Relaxed crystal structures

NiPt2Cu (R-3m), relaxed in r2SCAN:
{"group": "R-3m", "cell": {"a": 2.718, "c": 25.35}, "sites": [["Ni", "3a", 0, 0, 0], ["Cu", "3b", 0, 0, 0.5], ["Pt", "6c", 0, 0, 0.2511]]}

NiPt3Zn4 (I4/mmm), relaxed in r2SCAN:
{"group": "I4/mmm", "cell": {"a": 3.978, "c": 13.739}, "sites": [["Ni", "2a", 0, 0, 0], ["Pt", "2b", 0, 0, 0.5], ["Pt", "4e", 0, 0, 0.2483], ["Zn", "8g", 0, 0.5, 0.1214]]}

NiPt3Zn4 (Cmmm), relaxed in r2SCAN:
{"group": "Cmmm", "cell": {"a": 5.631, "b": 6.855, "c": 5.637}, "sites": [["Ni", "2a", 0, 0, 0], ["Pt", "2b", 0.5, 0, 0], ["Pt", "2c", 0.5, 0, 0.5], ["Pt", "2d", 0, 0, 0.5], ["Zn", "8m", 0.25, 0.25, 0.2431]]}
